Relaxed structures from a DFT study of CF2 adsorbed on AlN(0001), with NH2 on three in four of the top Al atoms and NH3 on the rest

They can include metastable forms and reference structures, such as a clean host or a free molecule. Learned potentials proposed many of the starting structures, and made any amorphous part.

A slab (Al48CF2H36N60), relaxed in r2SCAN+rVV10 with the first 57 atoms held:
147
Lattice="10.7517 0 0 -5.3759 9.3113 0 0 0 29" pbc="T T F"
H 1.787 0.009 5
H -0.886 1.552 5
H 1.786 3.095 5
H 7.163 3.113 5
H 4.49 4.656 5
H 1.787 6.216 5
H 7.163 6.199 5
H -0.885 7.759 5
H 1.787 9.303 5
N 7.169 0.002 6.022
N 4.48 1.552 6.023
N 9.854 1.552 6.022
N 1.793 3.106 6.022
N 7.169 3.103 6.022
N -0.896 4.656 6.023
N 4.478 4.656 6.022
N -3.583 6.209 6.023
N 1.793 6.206 6.022
N -0.897 7.76 6.023
N 4.48 7.759 6.023
N -3.583 9.31 6.023
Al 3.621 0.063 6.587
Al 0.896 1.552 6.617
Al 6.199 1.552 6.587
Al 3.62 3.041 6.587
Al -1.755 3.167 6.587
Al 0.823 4.656 6.587
Al 6.272 4.656 6.617
Al -1.755 6.144 6.587
Al 3.62 6.271 6.587
Al 0.896 7.76 6.617
Al 6.199 7.759 6.587
Al 3.621 9.248 6.587
N 3.584 0 8.482
N 8.96 0 8.482
N 0.896 1.552 8.482
N 6.272 1.552 8.482
N -1.792 3.104 8.482
N 3.584 3.104 8.482
N 0.896 4.656 8.482
N 6.272 4.656 8.482
N -1.792 6.207 8.482
N 3.584 6.207 8.482
N -4.48 7.759 8.482
N 0.896 7.759 8.482
Al 1.792 0 9.07
Al 7.168 0 9.07
Al -0.896 1.552 9.07
Al 4.48 1.552 9.07
Al 1.792 3.104 9.07
Al 7.168 3.104 9.07
Al -0.896 4.656 9.07
Al 4.48 4.656 9.07
Al -3.584 6.207 9.07
Al 1.792 6.207 9.07
Al -0.896 7.759 9.07
Al 4.48 7.759 9.07
N 7.163 3.106 10.949
N 4.482 4.65 10.949
N 1.794 6.212 10.948
N 7.161 6.206 10.949
N 1.796 0.002 10.951
N -0.889 1.549 10.957
N 4.477 1.55 10.954
N 1.79 3.101 10.951
N -0.899 4.658 10.952
N -0.892 7.762 10.95
N 4.483 7.756 10.958
N 1.789 9.309 10.95
Al 8.953 3.104 11.548
Al 3.588 0.001 11.581
Al 0.909 1.548 11.572
Al 6.266 1.552 11.572
Al 3.584 3.1 11.579
Al 0.9 4.66 11.556
Al 6.268 4.654 11.579
Al -1.799 6.217 11.555
Al 3.586 6.196 11.565
Al -4.471 7.764 11.568
Al 0.896 7.758 11.578
Al 3.578 9.307 11.552
N 6.269 1.553 13.448
N 8.961 3.099 13.433
N 0.888 4.672 13.432
N -1.806 6.215 13.43
N 3.595 6.197 13.446
N 3.584 9.308 13.44
N 0.906 1.543 13.459
N 3.568 3.099 13.455
N 6.27 4.652 13.454
N -4.471 7.773 13.457
N 0.9 7.758 13.453
N -1.793 9.303 13.465
Al -0.889 1.555 13.973
Al -0.905 4.668 13.967
Al 4.482 7.755 13.973
Al 1.813 0.011 14.095
Al 7.154 0.005 14.07
Al 4.472 1.552 14.096
Al 1.773 3.12 14.073
Al 7.162 3.099 14.073
Al 4.479 4.629 14.088
Al 1.797 6.213 14.073
Al 7.162 6.199 14.063
Al -0.889 7.75 14.077
N 7.293 0.078 15.93
N 4.32 1.438 15.919
N 9.72 1.471 15.903
N 1.472 3.135 15.897
N 7.25 3.175 15.931
N 4.413 4.49 15.914
N -0.976 4.684 15.896
N 7.002 6.163 15.916
N 1.958 6.271 15.919
N -0.781 7.544 15.917
N 4.418 7.615 15.922
N -3.762 9.056 15.944
H -4.084 8.092 16.017
H 8.84 0.919 16.118
H 3.497 7.182 16.149
H -1.882 4.283 16.198
H -0.897 5.685 16.176
H 5.187 6.969 16.18
H 4.319 0.5 16.297
H 6.486 0.535 16.341
H -0.209 1.029 16.307
H 6.327 3.467 16.251
H 3.89 3.735 16.332
H 1.792 3.99 16.334
H -0.184 4.132 16.253
H 6.977 5.207 16.253
H 2.62 5.581 16.267
H 0.041 7.976 16.319
H 7.418 2.294 16.399
H -1.108 2.366 16.368
H 1.993 2.401 16.358
H 1.988 8.472 16.36
H 4.848 2.031 16.542
H 1.144 6.301 16.517
H -3.049 6.61 16.492
H -1.555 7.837 16.497
H 4.535 8.439 16.498
H 4.917 5 16.621
C 1.876 0.144 17.219
H 2.431 1.068 17.338
F 0.684 0.273 17.989
F -2.807 8.482 17.957

A slab (Al48CF2H36N60), relaxed in r2SCAN+rVV10 with the first 57 atoms held:
147
Lattice="10.7517 0 0 -5.3759 9.3113 0 0 0 29" pbc="T T F"
H 1.787 0.009 5
H -0.886 1.552 5
H 1.786 3.095 5
H 7.163 3.113 5
H 4.49 4.656 5
H 1.787 6.216 5
H 7.163 6.199 5
H -0.885 7.759 5
H 1.787 9.303 5
N 7.169 0.002 6.022
N 4.48 1.552 6.023
N 9.854 1.552 6.022
N 1.793 3.106 6.022
N 7.169 3.103 6.022
N -0.896 4.656 6.023
N 4.478 4.656 6.022
N -3.583 6.209 6.023
N 1.793 6.206 6.022
N -0.897 7.76 6.023
N 4.48 7.759 6.023
N -3.583 9.31 6.023
Al 3.621 0.063 6.587
Al 0.896 1.552 6.617
Al 6.199 1.552 6.587
Al 3.62 3.041 6.587
Al -1.755 3.167 6.587
Al 0.823 4.656 6.587
Al 6.272 4.656 6.617
Al -1.755 6.144 6.587
Al 3.62 6.271 6.587
Al 0.896 7.76 6.617
Al 6.199 7.759 6.587
Al 3.621 9.248 6.587
N 3.584 0 8.482
N 8.96 0 8.482
N 0.896 1.552 8.482
N 6.272 1.552 8.482
N -1.792 3.104 8.482
N 3.584 3.104 8.482
N 0.896 4.656 8.482
N 6.272 4.656 8.482
N -1.792 6.207 8.482
N 3.584 6.207 8.482
N -4.48 7.759 8.482
N 0.896 7.759 8.482
Al 1.792 0 9.07
Al 7.168 0 9.07
Al -0.896 1.552 9.07
Al 4.48 1.552 9.07
Al 1.792 3.104 9.07
Al 7.168 3.104 9.07
Al -0.896 4.656 9.07
Al 4.48 4.656 9.07
Al -3.584 6.207 9.07
Al 1.792 6.207 9.07
Al -0.896 7.759 9.07
Al 4.48 7.759 9.07
N 7.164 3.105 10.949
N 4.483 4.65 10.949
N 1.794 6.212 10.948
N 7.161 6.205 10.949
N 1.796 0.002 10.95
N -0.889 1.549 10.956
N 4.478 1.55 10.954
N 1.79 3.101 10.951
N -0.898 4.658 10.952
N -0.891 7.762 10.95
N 4.484 7.756 10.958
N 1.789 9.309 10.95
Al 8.953 3.104 11.547
Al 3.588 0 11.582
Al 0.91 1.548 11.571
Al 6.266 1.552 11.573
Al 3.585 3.1 11.578
Al 0.901 4.66 11.556
Al 6.268 4.654 11.579
Al -1.798 6.217 11.554
Al 3.586 6.195 11.565
Al -4.47 7.763 11.568
Al 0.896 7.758 11.578
Al 3.578 9.306 11.552
N 6.269 1.553 13.449
N -1.79 3.099 13.433
N 0.889 4.672 13.432
N -1.805 6.214 13.43
N 3.595 6.196 13.447
N 3.584 9.307 13.44
N 0.907 1.543 13.457
N 3.57 3.098 13.454
N 6.271 4.652 13.454
N -4.47 7.772 13.457
N 0.901 7.758 13.454
N -1.793 9.302 13.466
Al -0.889 1.555 13.97
Al -0.903 4.667 13.966
Al 4.482 7.755 13.973
Al 1.812 0.011 14.095
Al 7.155 0.005 14.071
Al 4.472 1.552 14.097
Al 1.775 3.12 14.07
Al 7.163 3.099 14.074
Al 4.48 4.628 14.089
Al 1.798 6.212 14.074
Al 7.163 6.199 14.062
Al -0.889 7.749 14.077
N 7.294 0.081 15.931
N 4.313 1.44 15.921
N 9.73 1.468 15.901
N 1.491 3.131 15.897
N 7.257 3.175 15.932
N 4.423 4.493 15.915
N -0.973 4.681 15.896
N 7.008 6.163 15.916
N 1.957 6.272 15.92
N -0.78 7.543 15.916
N 4.42 7.614 15.922
N -3.767 9.057 15.944
H -4.076 8.088 16.016
H 8.848 0.92 16.119
H 3.499 7.181 16.149
H -1.879 4.279 16.198
H -0.895 5.683 16.176
H 5.189 6.968 16.18
H 4.311 0.506 16.306
H 6.488 0.54 16.342
H -0.197 1.014 16.288
H 2.067 2.427 16.342
H 6.335 3.464 16.258
H 3.886 3.753 16.341
H 1.78 4.004 16.32
H -0.183 4.133 16.261
H 6.984 5.207 16.252
H 2.618 5.584 16.275
H 0.041 7.979 16.315
H 7.43 2.293 16.398
H -1.081 2.359 16.375
H 1.989 8.476 16.363
H 4.836 2.041 16.541
H 1.145 6.31 16.519
H -3.039 6.608 16.489
H -1.554 7.839 16.495
H 4.536 8.436 16.501
H 4.931 5.006 16.617
C 1.862 0.141 17.223
H 2.386 1.081 17.354
F 0.668 0.225 17.993
F -2.789 8.496 17.952

A slab (Al48CF2H36N60), relaxed in r2SCAN+rVV10 with the first 57 atoms held:
147
Lattice="10.7517 0 0 -5.3759 9.3113 0 0 0 29" pbc="T T F"
H 1.787 0.009 5
H -0.886 1.552 5
H 1.786 3.095 5
H 7.163 3.113 5
H 4.49 4.656 5
H 1.787 6.216 5
H 7.163 6.199 5
H -0.885 7.759 5
H 1.787 9.303 5
N 7.169 0.002 6.022
N 4.48 1.552 6.023
N 9.854 1.552 6.022
N 1.793 3.106 6.022
N 7.169 3.103 6.022
N -0.896 4.656 6.023
N 4.478 4.656 6.022
N -3.583 6.209 6.023
N 1.793 6.206 6.022
N -0.897 7.76 6.023
N 4.48 7.759 6.023
N -3.583 9.31 6.023
Al 3.621 0.063 6.587
Al 0.896 1.552 6.617
Al 6.199 1.552 6.587
Al 3.62 3.041 6.587
Al -1.755 3.167 6.587
Al 0.823 4.656 6.587
Al 6.272 4.656 6.617
Al -1.755 6.144 6.587
Al 3.62 6.271 6.587
Al 0.896 7.76 6.617
Al 6.199 7.759 6.587
Al 3.621 9.248 6.587
N 3.584 0 8.482
N 8.96 0 8.482
N 0.896 1.552 8.482
N 6.272 1.552 8.482
N -1.792 3.104 8.482
N 3.584 3.104 8.482
N 0.896 4.656 8.482
N 6.272 4.656 8.482
N -1.792 6.207 8.482
N 3.584 6.207 8.482
N -4.48 7.759 8.482
N 0.896 7.759 8.482
Al 1.792 0 9.07
Al 7.168 0 9.07
Al -0.896 1.552 9.07
Al 4.48 1.552 9.07
Al 1.792 3.104 9.07
Al 7.168 3.104 9.07
Al -0.896 4.656 9.07
Al 4.48 4.656 9.07
Al -3.584 6.207 9.07
Al 1.792 6.207 9.07
Al -0.896 7.759 9.07
Al 4.48 7.759 9.07
N 1.792 0.004 10.946
N 1.788 6.211 10.949
N 7.169 6.203 10.949
N -0.891 7.753 10.949
N 7.162 0 10.951
N 4.484 1.548 10.956
N -0.893 1.558 10.951
N 1.789 3.102 10.951
N 7.17 3.107 10.952
N -0.896 4.655 10.955
N 4.484 4.654 10.956
N 4.478 7.763 10.952
Al 3.578 3.096 11.549
Al 3.576 6.211 11.548
Al 8.954 0.011 11.555
Al 0.895 1.551 11.575
Al 6.279 1.556 11.573
Al -1.791 3.109 11.582
Al 0.892 4.658 11.575
Al 6.282 4.654 11.568
Al -1.789 6.205 11.581
Al -4.474 7.76 11.553
Al 0.894 7.76 11.583
Al -1.791 9.298 11.56
N 8.952 0.011 13.433
N 3.584 3.095 13.438
N 3.589 6.211 13.435
N -4.481 7.762 13.428
N -1.788 9.297 13.435
N 0.897 1.55 13.453
N 6.276 1.565 13.463
N 8.952 3.106 13.466
N 0.9 4.659 13.452
N 6.27 4.654 13.453
N -1.8 6.205 13.459
N 0.902 7.76 13.459
Al 4.475 1.537 13.983
Al 4.479 4.656 13.958
Al 4.483 7.776 13.962
Al -0.895 1.556 14.068
Al 1.779 3.105 14.06
Al 7.176 3.124 14.1
Al -0.898 4.657 14.106
Al -3.589 6.216 14.07
Al 1.792 6.209 14.087
Al -0.889 7.739 14.091
Al -3.58 9.31 14.067
Al 1.79 9.309 14.072
N 1.888 0.052 15.92
N 4.352 1.37 15.925
N 9.917 1.409 15.92
N 6.944 2.872 15.942
N 1.921 3.188 15.922
N -0.996 4.604 15.928
N 4.297 4.6 15.891
N -3.608 6.258 15.921
N 1.917 6.304 15.944
N -0.833 7.595 15.918
N 4.479 7.866 15.904
N 1.67 9.287 15.927
H 3.449 0.843 16.117
H 6.635 1.909 16.058
H 3.397 4.029 16.057
H 4.471 8.895 16.125
H 5.155 0.789 16.212
H -2.758 5.767 16.206
H -0.048 1.906 16.319
H 1.125 3.679 16.32
H 4.123 5.489 16.348
H 0.994 6.617 16.256
H 3.613 7.426 16.258
H 5.32 7.475 16.328
H 1.683 8.337 16.284
H -3.337 8.428 16.293
H 1.045 0.386 16.37
H 9.112 1.749 16.429
H 2.005 2.301 16.407
H 5.071 4.146 16.371
H 2.03 5.415 16.413
H 6.404 5.782 16.419
H -1.689 7.378 16.409
H 7.745 0.454 16.479
H 4.37 2.198 16.508
H -0.99 3.748 16.458
H -0.648 5.377 16.479
H -0.316 8.25 16.484
C 7.226 3.343 17.187
H 7.787 4.266 17.241
F 7.891 2.404 17.979
F 6.031 3.556 17.956

A slab (Al48CF2H36N60), relaxed in r2SCAN+rVV10 with the first 57 atoms held:
147
Lattice="10.7517 0 0 -5.3759 9.3113 0 0 0 29" pbc="T T F"
H 1.787 0.009 5
H -0.886 1.552 5
H 1.786 3.095 5
H 7.163 3.113 5
H 4.49 4.656 5
H 1.787 6.216 5
H 7.163 6.199 5
H -0.885 7.759 5
H 1.787 9.303 5
N 7.169 0.002 6.022
N 4.48 1.552 6.023
N 9.854 1.552 6.022
N 1.793 3.106 6.022
N 7.169 3.103 6.022
N -0.896 4.656 6.023
N 4.478 4.656 6.022
N -3.583 6.209 6.023
N 1.793 6.206 6.022
N -0.897 7.76 6.023
N 4.48 7.759 6.023
N -3.583 9.31 6.023
Al 3.621 0.063 6.587
Al 0.896 1.552 6.617
Al 6.199 1.552 6.587
Al 3.62 3.041 6.587
Al -1.755 3.167 6.587
Al 0.823 4.656 6.587
Al 6.272 4.656 6.617
Al -1.755 6.144 6.587
Al 3.62 6.271 6.587
Al 0.896 7.76 6.617
Al 6.199 7.759 6.587
Al 3.621 9.248 6.587
N 3.584 0 8.482
N 8.96 0 8.482
N 0.896 1.552 8.482
N 6.272 1.552 8.482
N -1.792 3.104 8.482
N 3.584 3.104 8.482
N 0.896 4.656 8.482
N 6.272 4.656 8.482
N -1.792 6.207 8.482
N 3.584 6.207 8.482
N -4.48 7.759 8.482
N 0.896 7.759 8.482
Al 1.792 0 9.07
Al 7.168 0 9.07
Al -0.896 1.552 9.07
Al 4.48 1.552 9.07
Al 1.792 3.104 9.07
Al 7.168 3.104 9.07
Al -0.896 4.656 9.07
Al 4.48 4.656 9.07
Al -3.584 6.207 9.07
Al 1.792 6.207 9.07
Al -0.896 7.759 9.07
Al 4.48 7.759 9.07
N 1.794 0.007 10.949
N -0.892 1.555 10.949
N 1.785 3.105 10.949
N 4.483 4.652 10.948
N 4.475 1.551 10.958
N 7.167 3.108 10.95
N -0.896 4.659 10.954
N 1.79 6.211 10.951
N 7.168 6.202 10.95
N -0.896 7.755 10.951
N 4.483 7.76 10.952
N 1.786 9.306 10.957
Al 8.963 0.006 11.548
Al 0.896 1.556 11.579
Al 6.271 1.56 11.552
Al -1.789 3.109 11.573
Al 3.572 3.108 11.564
Al 0.893 4.657 11.579
Al 6.271 4.656 11.578
Al -1.794 6.204 11.582
Al 3.586 6.201 11.556
Al 0.886 7.75 11.572
Al -4.468 7.76 11.554
Al -1.793 9.301 11.568
N 8.955 0.001 13.433
N 6.268 1.553 13.44
N -1.79 3.106 13.448
N 3.569 3.099 13.446
N 3.602 6.206 13.432
N -4.467 7.768 13.429
N 0.893 1.555 13.454
N 0.898 4.671 13.455
N 6.268 4.653 13.454
N -1.799 6.212 13.465
N 0.883 7.755 13.459
N -1.785 9.296 13.457
Al 4.475 1.552 13.973
Al 4.494 7.761 13.967
Al 1.791 9.304 13.973
Al 1.787 0.009 14.062
Al -0.898 1.559 14.074
Al 1.768 3.117 14.088
Al 7.178 3.113 14.07
Al 4.481 4.649 14.073
Al -0.893 4.662 14.096
Al 1.815 6.215 14.073
Al 7.155 6.207 14.078
Al -0.897 7.736 14.095
N 1.835 0.163 15.915
N 7.167 0.158 15.904
N 9.875 1.445 15.931
N 4.384 1.674 15.922
N 7.171 2.956 15.93
N 1.68 3.241 15.914
N 4.451 4.479 15.919
N -0.915 4.852 15.92
N 6.922 6.215 15.917
N 1.977 6.465 15.897
N 4.542 7.815 15.896
N -1.029 8.041 15.943
H -1.706 8.799 16.017
H 7.125 1.197 16.118
H 3.439 1.331 16.179
H 4.469 2.688 16.15
H 5.369 7.245 16.176
H 4.649 8.799 16.199
H 1.02 0.665 16.252
H -0.163 2.098 16.252
H 7.969 3.427 16.343
H 1.292 4.073 16.333
H 3.522 4.249 16.267
H -1.726 5.322 16.297
H 6.884 5.286 16.317
H 2.563 5.763 16.331
H 3.668 7.405 16.254
H 0.999 8.975 16.309
H 9.027 1.74 16.398
H 6.339 3.353 16.358
H 1.08 6.371 16.356
H 2.606 9.092 16.368
H 5.038 1.16 16.498
H -0.665 4.098 16.542
H 4.882 5.168 16.518
H -3.189 6.737 16.498
H -3.508 8.643 16.49
H 1.87 2.55 16.621
C -0.814 7.616 17.22
H -0.285 6.677 17.341
F -2.003 7.496 17.956
F -0.113 8.59 17.989

A slab (Al48CF2H36N60), relaxed in r2SCAN+rVV10 with the first 57 atoms held:
147
Lattice="10.7517 0 0 -5.3759 9.3113 0 0 0 29" pbc="T T F"
H 1.787 0.009 5
H -0.886 1.552 5
H 1.786 3.095 5
H 7.163 3.113 5
H 4.49 4.656 5
H 1.787 6.216 5
H 7.163 6.199 5
H -0.885 7.759 5
H 1.787 9.303 5
N 7.169 0.002 6.022
N 4.48 1.552 6.023
N 9.854 1.552 6.022
N 1.793 3.106 6.022
N 7.169 3.103 6.022
N -0.896 4.656 6.023
N 4.478 4.656 6.022
N -3.583 6.209 6.023
N 1.793 6.206 6.022
N -0.897 7.76 6.023
N 4.48 7.759 6.023
N -3.583 9.31 6.023
Al 3.621 0.063 6.587
Al 0.896 1.552 6.617
Al 6.199 1.552 6.587
Al 3.62 3.041 6.587
Al -1.755 3.167 6.587
Al 0.823 4.656 6.587
Al 6.272 4.656 6.617
Al -1.755 6.144 6.587
Al 3.62 6.271 6.587
Al 0.896 7.76 6.617
Al 6.199 7.759 6.587
Al 3.621 9.248 6.587
N 3.584 0 8.482
N 8.96 0 8.482
N 0.896 1.552 8.482
N 6.272 1.552 8.482
N -1.792 3.104 8.482
N 3.584 3.104 8.482
N 0.896 4.656 8.482
N 6.272 4.656 8.482
N -1.792 6.207 8.482
N 3.584 6.207 8.482
N -4.48 7.759 8.482
N 0.896 7.759 8.482
Al 1.792 0 9.07
Al 7.168 0 9.07
Al -0.896 1.552 9.07
Al 4.48 1.552 9.07
Al 1.792 3.104 9.07
Al 7.168 3.104 9.07
Al -0.896 4.656 9.07
Al 4.48 4.656 9.07
Al -3.584 6.207 9.07
Al 1.792 6.207 9.07
Al -0.896 7.759 9.07
Al 4.48 7.759 9.07
N 1.791 0.007 10.947
N 7.162 6.203 10.945
N -0.89 7.757 10.944
N 7.164 0 10.95
N -0.891 1.548 10.951
N 4.48 1.554 10.958
N 1.787 3.103 10.953
N 7.168 3.108 10.951
N -0.894 4.653 10.958
N 4.483 4.651 10.952
N 1.794 6.212 10.952
N 4.478 7.758 10.957
Al 8.955 0.003 11.566
Al 0.896 1.554 11.585
Al 6.277 1.556 11.566
Al 3.576 3.106 11.57
Al 8.96 3.095 11.566
Al 0.902 4.66 11.566
Al 6.271 4.654 11.583
Al -1.798 6.211 11.551
Al 3.587 6.199 11.566
Al -4.473 7.762 11.554
Al 0.897 7.761 11.576
Al -1.792 9.304 11.555
N 6.274 1.564 13.449
N -1.784 3.092 13.449
N -1.803 6.21 13.425
N -4.471 7.767 13.428
N -1.788 9.296 13.43
N 3.575 9.306 13.449
N 0.897 1.555 13.465
N 3.565 3.098 13.457
N 0.901 4.675 13.455
N 6.27 4.654 13.461
N 3.597 6.194 13.453
N 0.898 7.761 13.453
Al 4.476 1.542 13.975
Al -0.904 4.66 13.967
Al 4.489 7.757 13.975
Al 1.802 0.002 14.064
Al 7.156 0.006 14.085
Al 9.858 1.536 14.092
Al 1.77 3.111 14.094
Al 7.178 3.111 14.089
Al 4.487 4.63 14.09
Al 1.807 6.233 14.06
Al 7.161 6.212 14.061
Al -0.895 7.746 14.065
N 1.882 0.092 15.924
N 7.01 0.054 15.921
N 4.433 1.436 15.905
N 9.884 1.375 15.932
N 1.584 3.129 15.939
N 7.298 3.212 15.932
N 4.525 4.448 15.93
N -0.952 4.726 15.898
N 7.043 6.225 15.919
N 1.937 6.303 15.934
N -0.831 7.597 15.92
N 4.607 7.751 15.9
H 1.022 0.532 16.247
H 5.215 0.833 16.198
H 3.524 1.003 16.177
H -1.854 4.328 16.198
H 7.054 5.258 16.24
H 2.618 5.617 16.24
H -0.895 5.731 16.174
H 5.449 7.188 16.158
H 0.019 8.053 16.249
H 4.745 8.725 16.199
H 4.545 2.369 16.302
H -0.18 4.164 16.269
H 7.163 0.936 16.386
H 9.063 1.056 16.425
H 7.952 2.621 16.424
H 3.708 4.109 16.417
H 1.071 6.158 16.436
H -2.928 6.65 16.404
H 3.774 7.397 16.369
H -1.571 8.06 16.433
H -3.483 8.51 16.401
H -0.365 2.058 16.483
H 1.845 2.305 16.464
H 6.445 3.32 16.466
H 1.822 3.94 16.489
H 5.02 5.094 16.53
H 2.013 8.619 16.49
C 2.459 7.159 18.241
F 2.903 5.961 18.606
F 1.206 7.167 18.65

A slab (Al48CF2H36N60), relaxed in r2SCAN+rVV10 with the first 57 atoms held:
147
Lattice="10.7517 0 0 -5.3759 9.3113 0 0 0 29" pbc="T T F"
H 1.787 0.009 5
H -0.886 1.552 5
H 1.786 3.095 5
H 7.163 3.113 5
H 4.49 4.656 5
H 1.787 6.216 5
H 7.163 6.199 5
H -0.885 7.759 5
H 1.787 9.303 5
N 7.169 0.002 6.022
N 4.48 1.552 6.023
N 9.854 1.552 6.022
N 1.793 3.106 6.022
N 7.169 3.103 6.022
N -0.896 4.656 6.023
N 4.478 4.656 6.022
N -3.583 6.209 6.023
N 1.793 6.206 6.022
N -0.897 7.76 6.023
N 4.48 7.759 6.023
N -3.583 9.31 6.023
Al 3.621 0.063 6.587
Al 0.896 1.552 6.617
Al 6.199 1.552 6.587
Al 3.62 3.041 6.587
Al -1.755 3.167 6.587
Al 0.823 4.656 6.587
Al 6.272 4.656 6.617
Al -1.755 6.144 6.587
Al 3.62 6.271 6.587
Al 0.896 7.76 6.617
Al 6.199 7.759 6.587
Al 3.621 9.248 6.587
N 3.584 0 8.482
N 8.96 0 8.482
N 0.896 1.552 8.482
N 6.272 1.552 8.482
N -1.792 3.104 8.482
N 3.584 3.104 8.482
N 0.896 4.656 8.482
N 6.272 4.656 8.482
N -1.792 6.207 8.482
N 3.584 6.207 8.482
N -4.48 7.759 8.482
N 0.896 7.759 8.482
Al 1.792 0 9.07
Al 7.168 0 9.07
Al -0.896 1.552 9.07
Al 4.48 1.552 9.07
Al 1.792 3.104 9.07
Al 7.168 3.104 9.07
Al -0.896 4.656 9.07
Al 4.48 4.656 9.07
Al -3.584 6.207 9.07
Al 1.792 6.207 9.07
Al -0.896 7.759 9.07
Al 4.48 7.759 9.07
N 7.164 3.107 10.948
N 4.482 4.649 10.95
N 1.794 6.213 10.947
N 7.16 6.206 10.949
N -0.892 7.763 10.95
N 1.789 9.309 10.949
N 1.796 0.003 10.952
N -0.889 1.55 10.957
N 4.477 1.551 10.954
N 1.79 3.101 10.951
N -0.899 4.659 10.952
N 4.483 7.756 10.958
Al 8.953 3.105 11.549
Al 3.588 0.001 11.581
Al 0.909 1.55 11.575
Al 6.267 1.553 11.57
Al 3.582 3.1 11.58
Al 0.9 4.661 11.556
Al 6.268 4.655 11.579
Al -1.799 6.218 11.554
Al 3.586 6.196 11.564
Al -4.471 7.764 11.568
Al 0.896 7.759 11.576
Al 3.578 9.307 11.551
N 6.272 1.554 13.444
N -1.791 3.1 13.434
N 0.889 4.673 13.429
N -1.808 6.218 13.428
N 3.595 6.197 13.446
N 3.584 9.308 13.44
N 0.904 1.544 13.464
N 3.566 3.098 13.459
N 6.269 4.653 13.454
N -4.472 7.774 13.458
N 0.899 7.759 13.451
N -1.792 9.305 13.465
Al -0.892 1.555 13.975
Al -0.905 4.671 13.968
Al 4.481 7.755 13.973
Al 1.814 0.011 14.092
Al 7.154 0.004 14.066
Al 4.477 1.552 14.094
Al 1.771 3.122 14.08
Al 7.162 3.1 14.072
Al 4.477 4.629 14.087
Al 1.795 6.213 14.071
Al 7.161 6.2 14.064
Al -0.89 7.751 14.077
N 7.302 0.069 15.927
N 4.36 1.431 15.918
N 9.706 1.469 15.906
N 1.425 3.14 15.897
N 7.243 3.175 15.931
N 4.382 4.484 15.913
N -0.974 4.689 15.892
N 6.997 6.167 15.917
N 1.958 6.265 15.915
N -0.78 7.548 15.916
N 4.417 7.604 15.922
N -3.755 9.064 15.945
H -4.093 8.108 16.035
H 8.817 0.918 16.109
H 3.498 7.161 16.146
H -0.16 4.136 16.216
H -1.872 4.283 16.206
H 2.609 5.553 16.244
H -0.897 5.688 16.175
H 5.194 6.965 16.178
H 4.345 0.486 16.277
H 6.491 0.515 16.343
H -0.238 1.016 16.327
H 6.325 3.48 16.252
H 3.949 3.661 16.305
H 6.977 5.211 16.256
H 0.049 7.961 16.322
H 2 8.457 16.346
H 1.681 2.287 16.368
H 7.402 2.295 16.403
H -1.124 2.366 16.37
H 1.898 3.872 16.411
H 4.925 1.992 16.538
H 1.141 6.275 16.508
H -3.05 6.616 16.488
H -1.549 7.838 16.503
H 4.519 8.428 16.501
H 4.891 4.982 16.625
C 1.919 0.169 17.208
H 2.518 1.072 17.286
F 0.742 0.373 17.989
F -2.801 8.497 17.96
